Relaxed structures from a DFT study of Sc on Ru's site at the antiphase boundary on (112) in RuAl (Pm-3m)

They can include metastable forms and reference structures, such as a clean host or a free molecule. Learned potentials proposed many of the starting structures, and made any amorphous part.

A guest at one site (Al80Ru79Sc), relaxed in r2SCAN:
160
Lattice="8.4377 0 0 0 10.334 0 0 -1.3438 24.4593" pbc="T T T"
Al 2.109 1.1 0.568
Al 6.328 1.1 0.568
Ru 2.109 3.682 0.574
Ru 6.329 3.682 0.574
Al 2.11 6.266 0.572
Al 6.328 6.266 0.572
Ru 2.111 8.85 0.574
Ru 6.327 8.85 0.574
Ru 0 1.954 1.787
Ru 4.219 1.954 1.787
Al 0 4.538 1.785
Al 4.219 4.539 1.781
Ru 0 7.122 1.787
Ru 4.219 7.123 1.787
Al 0 9.705 1.784
Al 4.219 9.705 1.782
Ru 2.111 0.226 2.999
Ru 6.327 0.226 2.999
Al 2.108 2.808 3.004
Al 6.33 2.808 3.004
Ru 2.11 5.392 3.002
Ru 6.328 5.392 3.002
Al 2.107 7.976 3.002
Al 6.331 7.976 3.002
Al 0 1.087 4.213
Al 4.219 1.086 4.216
Ru 0 3.667 4.219
Ru 4.219 3.667 4.208
Al 0 6.257 4.208
Al 4.219 6.252 4.212
Ru 0 8.838 4.215
Ru 4.219 8.835 4.21
Ru 2.106 1.941 5.433
Ru 6.332 1.941 5.433
Al 2.115 4.526 5.432
Al 6.323 4.526 5.432
Ru 2.111 7.113 5.431
Ru 6.327 7.113 5.431
Al 2.113 9.695 5.429
Al 6.324 9.695 5.429
Ru 0 0.216 6.636
Ru 4.219 0.223 6.639
Al 4.219 2.806 6.644
Ru 0 5.389 6.621
Ru 4.219 5.396 6.632
Al 0 2.793 6.671
Al 0 7.965 6.651
Al 4.219 7.969 6.652
Al 2.09 1.057 7.876
Al 6.348 1.057 7.876
Ru 2.106 3.652 7.854
Ru 6.332 3.652 7.854
Al 2.107 6.226 7.874
Al 6.33 6.226 7.874
Ru 2.108 8.827 7.851
Ru 6.33 8.827 7.851
Al 0 4.548 8.994
Al 4.219 4.501 9.018
Al 0 9.679 9.046
Al 4.219 9.654 9.041
Ru 4.219 1.878 9.063
Ru 0 7.099 9.091
Ru 4.219 7.086 9.095
Ru 0 1.943 9.211
Al 2.198 2.7 10.183
Al 6.239 2.7 10.183
Al 2.117 7.885 10.221
Al 6.321 7.885 10.221
Ru 2.124 0.12 10.424
Ru 6.313 0.12 10.424
Ru 2.122 5.294 10.416
Ru 6.316 5.294 10.416
Al 0 6.226 11.41
Al 0 0.796 11.515
Al 4.219 1.026 11.453
Ru 4.219 3.607 11.505
Al 4.219 6.196 11.461
Ru 0 8.709 11.553
Ru 4.219 8.785 11.55
Sc 0 3.505 11.687
Ru 2.108 9.294 12.844
Ru 6.33 9.294 12.844
Al 2.099 1.587 12.941
Al 6.338 1.587 12.941
Ru 2.164 4.191 12.865
Ru 6.274 4.191 12.865
Al 2.09 6.743 12.947
Al 6.348 6.743 12.947
Ru 4.219 2.45 13.949
Ru 0 2.409 14.043
Ru 0 7.639 13.997
Ru 4.219 7.615 13.961
Al 4.219 -0.136 14.148
Al 0 -0.157 14.193
Al 0 5.028 14.184
Al 4.219 5.035 14.182
Ru 2.12 0.659 15.277
Ru 6.318 0.659 15.277
Al 2.114 3.253 15.333
Al 6.324 3.253 15.333
Ru 2.104 5.85 15.299
Ru 6.334 5.85 15.299
Al 2.113 8.417 15.351
Al 6.325 8.417 15.351
Al 0 1.517 16.519
Al 4.219 1.526 16.506
Ru 0 4.097 16.543
Ru 4.219 4.098 16.532
Al 0 6.692 16.521
Al 4.219 6.693 16.517
Ru 4.219 9.261 16.534
Ru 0 9.26 16.552
Al 2.111 -0.206 17.731
Al 6.326 -0.206 17.731
Ru 2.11 2.368 17.739
Ru 6.328 2.368 17.739
Al 2.111 4.956 17.735
Al 6.327 4.956 17.735
Ru 2.109 7.537 17.756
Ru 6.329 7.537 17.756
Ru 0 0.643 18.959
Ru 4.219 0.641 18.956
Al 0 3.225 18.959
Al 4.219 3.223 18.952
Ru 0 5.814 18.961
Ru 4.219 5.81 18.959
Al 0 8.395 18.968
Al 4.219 8.393 18.958
Ru 2.112 -1.075 20.174
Ru 6.326 -1.075 20.174
Al 2.11 1.507 20.167
Al 6.328 1.507 20.167
Ru 2.111 4.089 20.174
Ru 6.327 4.089 20.174
Al 2.111 6.671 20.177
Al 6.327 6.671 20.177
Al 0 -0.223 21.388
Al 4.219 -0.219 21.387
Ru 0 2.361 21.386
Ru 4.219 2.364 21.385
Al 0 4.944 21.386
Al 4.219 4.947 21.388
Ru 0 7.528 21.39
Ru 4.219 7.531 21.387
Ru 2.11 0.634 22.598
Ru 6.328 0.634 22.598
Al 2.11 3.216 22.604
Al 6.328 3.216 22.604
Ru 2.108 5.799 22.602
Ru 6.329 5.799 22.602
Al 2.109 8.384 22.605
Al 6.329 8.384 22.605
Ru 0 -1.097 23.814
Ru 4.219 -1.096 23.814
Al 0 1.487 23.816
Al 4.219 1.488 23.816
Ru 0 4.072 23.816
Ru 4.219 4.071 23.814
Al 0 6.655 23.819
Al 4.219 6.654 23.816

A guest at one site (Al80Ru79Sc), relaxed in r2SCAN:
160
Lattice="8.4377 0 0 0 10.334 0 0 -1.3438 24.4593" pbc="T T T"
Al 2.109 1.098 0.573
Al 6.328 1.096 0.562
Ru 2.109 3.686 0.563
Ru 6.328 3.681 0.575
Al 2.109 6.265 0.57
Al 6.328 6.263 0.565
Ru 2.109 8.847 0.57
Ru 6.328 8.845 0.572
Ru 4.223 1.95 1.785
Ru 8.433 1.95 1.785
Al 0.004 4.535 1.782
Al 4.215 4.535 1.782
Ru 4.221 7.116 1.785
Ru 8.435 7.116 1.785
Al 0.003 9.699 1.784
Al 4.216 9.699 1.784
Ru 2.109 0.225 3.004
Ru 6.328 0.223 2.986
Al 2.109 2.819 2.968
Al 6.328 2.805 3.006
Ru 2.109 5.395 3.001
Ru 6.328 5.389 2.995
Al 2.109 7.976 2.998
Al 6.328 7.974 3.003
Al 4.232 1.075 4.217
Al 8.425 1.075 4.217
Ru 0 3.661 4.211
Ru 4.218 3.661 4.211
Al 4.223 6.245 4.219
Al 8.433 6.245 4.219
Ru 0.004 8.825 4.213
Ru 4.215 8.825 4.213
Ru 2.109 1.962 5.371
Ru 6.328 1.951 5.438
Al 2.109 4.532 5.433
Al 6.328 4.523 5.434
Ru 2.109 7.102 5.423
Ru 6.328 7.107 5.432
Al 2.109 9.693 5.446
Al 6.328 9.706 5.407
Ru 4.221 0.212 6.644
Ru 8.436 0.212 6.644
Ru 4.22 5.374 6.646
Ru 8.436 5.374 6.646
Al 0.03 7.947 6.648
Al 4.188 7.947 6.648
Al 0.006 2.785 6.663
Al 4.213 2.785 6.663
Al 2.109 1.142 7.709
Ru 6.328 8.76 7.789
Al 6.328 1.044 7.879
Ru 6.328 3.63 7.867
Ru 2.109 3.668 7.862
Al 2.109 6.226 7.871
Al 6.328 6.186 7.883
Ru 2.109 8.869 7.981
Al 4.375 9.607 8.974
Al 8.281 9.607 8.974
Al 4.227 4.491 9.052
Al 8.429 4.491 9.052
Ru 4.22 7.064 9.11
Ru 8.437 7.064 9.11
Ru 0.049 1.86 9.182
Ru 4.17 1.86 9.182
Al 6.328 2.702 10.244
Al 2.109 2.85 10.226
Al 6.328 7.858 10.209
Sc 2.109 0.053 10.284
Al 2.109 7.712 10.287
Ru 6.328 0.101 10.423
Ru 2.109 5.289 10.45
Ru 6.328 5.285 10.44
Al 4.221 6.2 11.466
Al 8.435 6.2 11.466
Ru 4.234 8.82 11.497
Ru 8.422 8.82 11.497
Al 4.322 1.064 11.574
Al 8.334 1.064 11.574
Ru 4.222 3.633 11.568
Ru 8.434 3.633 11.568
Ru 6.328 9.328 12.837
Ru 2.109 9.377 12.798
Ru 2.109 4.121 12.866
Ru 6.328 4.134 12.852
Al 6.328 6.734 12.944
Al 2.109 1.592 13.017
Al 2.109 6.729 12.952
Al 6.328 1.588 13.057
Ru 4.221 7.639 13.937
Ru 8.435 7.639 13.937
Ru 4.222 2.47 13.995
Ru 8.434 2.47 13.995
Al 4.222 -0.128 14.176
Al 8.434 -0.128 14.176
Al 0 5.05 14.157
Al 4.219 5.05 14.157
Ru 2.109 0.674 15.299
Ru 6.328 0.663 15.322
Ru 2.109 5.84 15.274
Ru 6.328 5.839 15.272
Al 2.109 8.425 15.31
Al 6.328 8.414 15.337
Al 2.109 3.254 15.37
Al 6.328 3.255 15.368
Al 0.001 1.53 16.527
Al 4.218 1.53 16.527
Ru 0 4.107 16.536
Ru 4.219 4.107 16.536
Al 0.001 6.701 16.497
Al 4.218 6.701 16.497
Ru 0.001 9.262 16.531
Ru 4.218 9.262 16.531
Al 2.109 -0.213 17.737
Al 6.328 -0.217 17.747
Al 2.109 4.961 17.73
Al 6.328 4.961 17.729
Ru 2.109 7.536 17.733
Ru 6.328 7.533 17.742
Ru 2.109 2.367 17.757
Ru 6.328 2.369 17.756
Ru 0.001 0.64 18.959
Ru 4.218 0.64 18.959
Al 0.001 3.226 18.957
Al 4.218 3.226 18.957
Ru 0 5.811 18.952
Ru 4.219 5.811 18.952
Al 0 8.391 18.954
Al 4.218 8.391 18.954
Ru 2.109 -1.081 20.172
Ru 6.328 -1.083 20.177
Al 2.109 1.502 20.175
Al 6.328 1.501 20.174
Ru 2.109 4.092 20.17
Ru 6.328 4.089 20.172
Al 2.109 6.673 20.164
Al 6.328 6.67 20.168
Al 0 -0.223 21.386
Al 4.218 -0.223 21.386
Ru 0 2.362 21.385
Ru 4.219 2.362 21.385
Al 0 4.946 21.383
Al 4.219 4.946 21.383
Ru 0 7.528 21.385
Ru 4.219 7.528 21.385
Ru 2.109 0.632 22.601
Ru 6.328 0.631 22.599
Al 2.109 3.217 22.596
Al 6.328 3.215 22.603
Ru 2.109 5.8 22.597
Ru 6.328 5.8 22.597
Al 2.109 8.381 22.602
Al 6.328 8.381 22.605
Ru 0.002 -1.099 23.815
Ru 4.217 -1.099 23.815
Al 4.221 1.485 23.815
Al 8.435 1.485 23.815
Ru 0.001 4.069 23.812
Ru 4.218 4.069 23.812
Al 0 6.652 23.815
Al 4.219 6.652 23.815

A guest at one site (Al80Ru79Sc), relaxed in r2SCAN:
160
Lattice="8.4377 0 0 0 10.334 0 0 -1.3438 24.4593" pbc="T T T"
Al 2.107 1.098 0.568
Al 6.331 1.098 0.568
Ru 2.114 3.682 0.567
Ru 6.324 3.682 0.567
Al 2.106 6.267 0.566
Al 6.331 6.267 0.566
Ru 2.112 8.848 0.571
Ru 6.326 8.848 0.571
Al 0 4.56 1.74
Ru 0 1.962 1.785
Ru 4.219 1.96 1.771
Al 4.219 4.543 1.786
Ru 0 7.134 1.788
Ru 4.219 7.127 1.784
Al 0 9.714 1.781
Al 4.219 9.711 1.785
Ru 2.106 0.23 2.998
Ru 6.331 0.23 2.998
Al 2.124 2.814 2.999
Al 6.314 2.814 2.999
Ru 2.108 5.403 2.996
Ru 6.33 5.403 2.996
Al 2.112 7.983 3.01
Al 6.326 7.983 3.01
Ru 0 3.71 4.137
Al 0 1.105 4.222
Al 4.219 1.108 4.196
Ru 4.219 3.69 4.219
Al 0 6.281 4.225
Al 4.219 6.263 4.224
Ru 0 8.846 4.211
Ru 4.219 8.849 4.217
Ru 2.116 1.957 5.429
Ru 6.321 1.957 5.429
Al 2.104 4.539 5.438
Al 6.334 4.539 5.438
Ru 2.114 7.12 5.441
Ru 6.324 7.12 5.441
Al 2.082 9.701 5.435
Al 6.356 9.701 5.435
Al 0 2.903 6.451
Ru 4.219 0.194 6.59
Ru 0 0.317 6.738
Al 4.219 2.805 6.66
Ru 0 5.42 6.654
Ru 4.219 5.388 6.658
Al 0 7.999 6.655
Al 4.219 7.958 6.667
Al 2.254 1.012 7.816
Al 6.183 1.012 7.816
Ru 2.036 3.61 7.919
Ru 6.402 3.61 7.919
Al 2.114 6.235 7.894
Al 6.324 6.235 7.894
Ru 2.108 8.829 7.871
Ru 6.329 8.829 7.871
Sc 0 1.979 9.035
Al 4.219 9.69 9.044
Ru 4.219 1.945 9.115
Al 4.219 4.53 9.06
Al 0 4.692 9.071
Ru 0 7.123 9.13
Ru 4.219 7.103 9.121
Al 0 9.577 9.062
Al 2.12 7.905 10.254
Al 6.318 7.905 10.254
Ru 2.081 0.184 10.436
Ru 6.357 0.184 10.436
Al 2.223 2.766 10.359
Al 6.215 2.766 10.359
Ru 2.106 5.329 10.466
Ru 6.332 5.329 10.466
Al 4.219 1.074 11.459
Ru 0 3.627 11.508
Al 0 6.235 11.472
Al 4.219 6.269 11.455
Ru 0 8.819 11.549
Ru 4.219 8.849 11.549
Al 0 1.009 11.615
Ru 4.219 3.706 11.588
Ru 2.108 9.267 12.837
Ru 6.33 9.267 12.837
Ru 2.091 4.088 12.868
Ru 6.347 4.088 12.868
Al 2.112 6.68 12.944
Al 6.326 6.68 12.944
Al 2.132 1.518 12.975
Al 6.306 1.518 12.975
Ru 0 2.422 13.941
Ru 0 7.593 13.943
Ru 4.219 7.606 13.941
Ru 4.219 2.437 13.968
Al 0 -0.168 14.177
Al 4.219 -0.149 14.152
Al 0 5.01 14.161
Al 4.219 5.024 14.152
Ru 2.112 0.632 15.287
Ru 6.326 0.632 15.287
Ru 2.11 5.805 15.275
Ru 6.328 5.805 15.275
Al 2.109 8.38 15.337
Al 6.329 8.38 15.337
Al 2.105 3.213 15.351
Al 6.333 3.213 15.351
Al 0 1.504 16.504
Al 4.219 1.502 16.511
Ru 0 4.076 16.53
Ru 4.219 4.075 16.526
Al 0 6.67 16.502
Al 4.219 6.669 16.5
Ru 0 9.238 16.532
Ru 4.219 9.238 16.525
Al 2.112 -0.236 17.731
Al 6.326 -0.236 17.731
Ru 2.108 2.342 17.743
Ru 6.33 2.342 17.743
Al 2.111 4.932 17.726
Al 6.327 4.932 17.726
Ru 2.11 7.509 17.739
Ru 6.327 7.509 17.739
Ru 0 0.621 18.949
Al 4.219 3.205 18.948
Ru 0 5.791 18.947
Ru 4.219 5.79 18.949
Al 4.219 8.373 18.949
Ru 4.219 0.622 18.954
Al 0 3.205 18.951
Al 0 8.371 18.953
Ru 2.11 -1.094 20.169
Ru 6.328 -1.094 20.169
Al 2.108 1.488 20.168
Al 6.33 1.488 20.168
Ru 2.11 4.074 20.166
Ru 6.328 4.074 20.166
Al 2.109 6.655 20.166
Al 6.329 6.655 20.166
Al 0 -0.233 21.38
Al 4.219 -0.233 21.383
Ru 0 2.352 21.381
Ru 4.219 2.351 21.379
Al 0 4.937 21.373
Al 4.219 4.934 21.381
Ru 0 7.518 21.383
Ru 4.219 7.518 21.381
Ru 2.108 0.624 22.596
Ru 6.33 0.624 22.596
Al 2.112 3.208 22.597
Al 6.325 3.208 22.597
Ru 2.109 5.793 22.595
Ru 6.329 5.793 22.595
Al 2.11 8.374 22.6
Al 6.328 8.374 22.6
Ru 0 -1.1 23.81
Ru 4.219 -1.102 23.812
Al 0 1.485 23.813
Al 4.219 1.483 23.805
Ru 0 4.073 23.799
Ru 4.219 4.068 23.813
Al 4.219 6.65 23.811
Al 0 6.653 23.815

A guest at one site (Al80Ru79Sc), relaxed in r2SCAN:
160
Lattice="8.4377 0 0 0 10.334 0 0 -1.3438 24.4593" pbc="T T T"
Al 2.25 1.036 0.486
Al 6.187 1.036 0.486
Ru 2.042 3.627 0.609
Ru 6.396 3.627 0.609
Al 2.116 6.253 0.57
Al 6.322 6.253 0.57
Ru 2.115 8.836 0.567
Ru 6.323 8.836 0.567
Sc 0 1.967 1.793
Ru 4.219 1.962 1.793
Al 4.219 4.542 1.793
Al 0 4.701 1.789
Ru 0 7.131 1.793
Ru 4.219 7.129 1.791
Al 0 9.563 1.79
Al 4.219 9.717 1.787
Ru 2.043 0.296 2.978
Ru 6.395 0.296 2.978
Ru 2.115 5.423 3.019
Ru 6.322 5.423 3.019
Al 2.116 8.005 3.015
Al 6.322 8.005 3.015
Al 2.252 2.887 3.101
Al 6.186 2.887 3.101
Al 4.219 1.116 4.23
Ru 0 3.627 4.153
Al 0 6.262 4.239
Al 4.219 6.304 4.228
Ru 0 8.841 4.242
Ru 4.219 8.866 4.235
Ru 4.219 3.737 4.301
Al 0 1.043 4.409
Al 2.105 9.732 5.449
Al 6.333 9.732 5.449
Ru 2.116 1.976 5.472
Ru 6.322 1.976 5.472
Al 2.079 4.566 5.459
Al 6.359 4.566 5.459
Ru 2.114 7.147 5.458
Ru 6.323 7.147 5.458
Ru 0 0.236 6.733
Ru 4.219 0.248 6.664
Al 0 2.832 6.673
Al 4.219 2.823 6.704
Ru 0 5.431 6.679
Ru 4.219 5.421 6.664
Al 0 7.992 6.678
Al 4.219 8.003 6.679
Al 2.121 1.103 7.913
Al 6.317 1.103 7.913
Ru 2.107 3.701 7.887
Ru 6.33 3.701 7.887
Al 2.115 6.27 7.905
Al 6.323 6.27 7.905
Ru 2.108 8.864 7.886
Ru 6.33 8.864 7.886
Ru 0 1.97 9.134
Ru 4.219 1.973 9.146
Al 0 4.558 9.071
Al 4.219 4.563 9.066
Ru 0 7.134 9.129
Ru 4.219 7.14 9.136
Al 0 9.714 9.1
Al 4.219 9.728 9.064
Al 2.106 2.755 10.261
Al 6.331 2.755 10.261
Al 2.107 7.919 10.259
Al 6.33 7.919 10.259
Ru 2.112 0.173 10.467
Ru 6.325 0.173 10.467
Ru 2.11 5.34 10.465
Ru 6.328 5.34 10.465
Al 0 1.102 11.457
Al 4.219 1.103 11.467
Al 0 6.268 11.454
Al 4.219 6.271 11.46
Ru 0 3.692 11.561
Ru 4.219 3.694 11.557
Ru 0 8.853 11.563
Ru 4.219 8.86 11.557
Ru 2.11 4.061 12.841
Ru 6.328 4.061 12.841
Ru 2.11 9.229 12.842
Ru 6.328 9.229 12.842
Al 2.108 1.484 12.942
Al 6.33 1.484 12.942
Al 2.108 6.652 12.939
Al 6.329 6.652 12.939
Ru 0 2.413 13.936
Ru 4.219 2.413 13.933
Ru 0 7.581 13.938
Ru 4.219 7.581 13.933
Al 0 -0.166 14.138
Al 4.219 -0.167 14.138
Al 0 5.004 14.131
Al 4.219 5.001 14.137
Ru 2.109 0.612 15.264
Ru 6.328 0.612 15.264
Al 2.112 3.191 15.329
Al 6.326 3.191 15.329
Ru 2.109 5.779 15.263
Ru 6.329 5.779 15.263
Al 2.111 8.356 15.332
Al 6.327 8.356 15.332
Al 0 1.483 16.489
Al 4.219 1.486 16.482
Ru 0 4.058 16.504
Ru 4.219 4.057 16.513
Al 0 6.651 16.489
Al 4.219 6.651 16.486
Ru 0 9.221 16.509
Ru 4.219 9.223 16.514
Al 2.106 -0.255 17.713
Al 6.332 -0.255 17.713
Ru 2.112 2.324 17.725
Ru 6.326 2.324 17.725
Al 2.107 4.914 17.712
Al 6.33 4.914 17.712
Ru 2.111 7.49 17.728
Ru 6.327 7.49 17.728
Ru 0 0.611 18.937
Ru 4.219 0.609 18.923
Al 0 3.204 18.904
Al 4.219 3.19 18.938
Ru 0 5.781 18.936
Ru 4.219 5.775 18.933
Al 0 8.362 18.931
Al 4.219 8.359 18.937
Al 2.122 1.471 20.149
Al 6.316 1.471 20.149
Ru 2.109 4.059 20.152
Ru 6.328 4.059 20.152
Al 2.114 6.639 20.158
Al 6.324 6.639 20.158
Ru 2.106 9.222 20.152
Ru 6.332 9.222 20.152
Al 4.219 -0.23 21.345
Ru 0 2.363 21.305
Al 0 -0.239 21.377
Ru 4.219 2.354 21.376
Al 0 4.936 21.373
Al 4.219 4.927 21.373
Ru 0 7.502 21.358
Ru 4.219 7.513 21.37
Ru 2.117 0.617 22.574
Ru 6.321 0.617 22.574
Al 2.102 3.197 22.599
Al 6.335 3.197 22.599
Ru 2.114 5.779 22.586
Ru 6.324 5.779 22.586
Al 2.08 8.36 22.587
Al 6.358 8.36 22.587
Al 0 1.548 23.634
Ru 4.219 -1.151 23.741
Al 4.219 1.47 23.816
Ru 0 4.08 23.801
Ru 4.219 4.053 23.805
Al 4.219 6.618 23.813
Al 0 6.66 23.802
Ru 0 -1.041 23.885

A guest at one site (Al80Ru79Sc), relaxed in r2SCAN:
160
Lattice="8.4377 0 0 0 10.334 0 0 -1.3438 24.4593" pbc="T T T"
Al 2.109 0.949 0.575
Al 6.328 1.104 0.57
Sc 2.109 3.685 0.577
Ru 6.328 3.684 0.576
Al 6.328 6.263 0.577
Al 2.109 6.421 0.573
Ru 2.109 8.851 0.576
Ru 6.328 8.851 0.576
Ru 0.068 2.019 1.762
Ru 4.151 2.019 1.762
Ru 4.225 7.145 1.801
Ru 8.432 7.145 1.801
Al 4.225 9.727 1.794
Al 8.432 9.727 1.794
Al 4.362 4.611 1.879
Al 8.295 4.611 1.879
Ru 2.109 5.344 2.937
Ru 2.109 0.225 3.026
Ru 6.328 0.25 3.018
Al 6.328 2.834 3.014
Al 2.109 7.977 3.025
Al 6.328 8.02 3.014
Ru 6.328 5.455 3.085
Al 2.109 2.757 3.197
Al 0.005 1.112 4.229
Al 4.214 1.112 4.229
Al 0.031 6.282 4.238
Al 4.188 6.282 4.238
Ru 4.224 8.861 4.237
Ru 8.433 8.861 4.237
Ru 4.226 3.69 4.251
Ru 8.431 3.69 4.251
Al 2.109 4.553 5.447
Ru 2.109 1.948 5.528
Ru 6.328 1.961 5.453
Al 6.328 4.545 5.482
Ru 2.109 7.147 5.472
Ru 6.328 7.137 5.456
Al 2.109 9.711 5.453
Al 6.328 9.724 5.452
Ru 0.001 0.261 6.668
Ru 4.218 0.261 6.668
Al 4.233 2.842 6.686
Al 8.423 2.842 6.686
Ru 0.004 5.432 6.669
Ru 4.215 5.432 6.669
Al 4.224 8.008 6.677
Al 8.433 8.008 6.677
Al 2.109 1.084 7.944
Al 6.328 1.101 7.904
Ru 2.109 3.693 7.881
Ru 6.328 3.696 7.898
Al 2.109 6.263 7.913
Al 6.328 6.267 7.907
Ru 2.109 8.857 7.88
Ru 6.328 8.863 7.884
Ru 4.222 1.974 9.134
Ru 8.435 1.974 9.134
Al 0.003 4.565 9.065
Al 4.215 4.565 9.065
Ru 4.22 7.143 9.132
Ru 8.436 7.143 9.132
Al 0.001 9.729 9.064
Al 4.217 9.729 9.064
Al 2.109 2.754 10.258
Al 6.328 2.751 10.267
Al 2.109 7.921 10.257
Al 6.328 7.919 10.26
Ru 2.109 0.17 10.464
Ru 6.328 0.172 10.459
Ru 2.109 5.341 10.463
Ru 6.328 5.34 10.46
Al -0.001 1.102 11.456
Al 4.22 1.102 11.456
Al 4.221 6.271 11.454
Al 8.436 6.271 11.454
Ru 0.001 3.693 11.556
Ru 4.217 3.693 11.556
Ru 0 8.859 11.555
Ru 4.218 8.859 11.555
Ru 2.109 4.059 12.838
Ru 6.328 4.059 12.837
Ru 2.109 9.228 12.841
Ru 6.328 9.226 12.837
Al 2.109 1.482 12.938
Al 6.328 1.48 12.94
Al 6.328 6.648 12.94
Al 2.109 6.651 12.932
Ru 0 2.411 13.932
Ru 4.219 2.411 13.932
Ru 0.001 7.579 13.931
Ru 4.218 7.579 13.931
Al -0.001 -0.169 14.135
Al 4.22 -0.169 14.135
Al 4.221 5 14.133
Al 8.436 5 14.133
Ru 2.109 0.612 15.26
Ru 6.328 0.61 15.263
Al 2.109 3.189 15.328
Al 6.328 3.19 15.322
Ru 2.109 5.781 15.256
Ru 6.328 5.779 15.263
Al 2.109 8.356 15.33
Al 6.328 8.355 15.326
Al 0.002 1.482 16.486
Al 4.217 1.482 16.486
Ru 4.222 4.055 16.507
Ru 8.435 4.055 16.507
Al 0.002 6.651 16.485
Al 4.217 6.651 16.485
Ru 4.221 9.22 16.509
Ru 8.436 9.22 16.509
Al 2.109 -0.251 17.706
Al 6.328 -0.252 17.713
Ru 2.109 2.325 17.726
Ru 6.328 2.327 17.712
Al 2.109 4.926 17.679
Al 6.328 4.914 17.713
Ru 2.109 7.496 17.727
Ru 6.328 7.491 17.724
Ru 0.004 0.603 18.932
Ru 4.215 0.603 18.932
Al 4.231 3.187 18.929
Al 8.425 3.187 18.929
Ru 0 5.775 18.932
Ru 4.219 5.775 18.932
Al 4.223 8.356 18.938
Al 8.434 8.356 18.938
Al 6.328 1.488 20.129
Ru 2.109 4.085 20.088
Ru 2.109 9.223 20.142
Ru 6.328 -1.101 20.155
Al 2.109 1.48 20.162
Ru 6.328 4.075 20.159
Al 6.328 6.645 20.158
Al 2.109 6.655 20.158
Al 0.03 -0.25 21.367
Al 4.189 -0.25 21.367
Ru 4.226 2.341 21.356
Ru 8.43 2.341 21.356
Al 0.006 4.921 21.377
Al 4.212 4.921 21.377
Ru 4.223 7.503 21.369
Ru 8.433 7.503 21.369
Al 2.109 3.27 22.417
Ru 6.328 0.573 22.524
Al 6.328 3.193 22.6
Ru 2.109 5.802 22.583
Ru 6.328 5.776 22.588
Al 6.328 8.341 22.598
Al 2.109 8.382 22.587
Ru 2.109 0.683 22.669
Al 4.36 1.418 23.728
Al 8.296 1.418 23.728
Ru 4.224 -1.116 23.806
Ru 8.432 -1.116 23.806
Ru 0.068 4.008 23.848
Ru 4.151 4.008 23.848
Al 4.225 6.635 23.813
Al 8.432 6.635 23.813
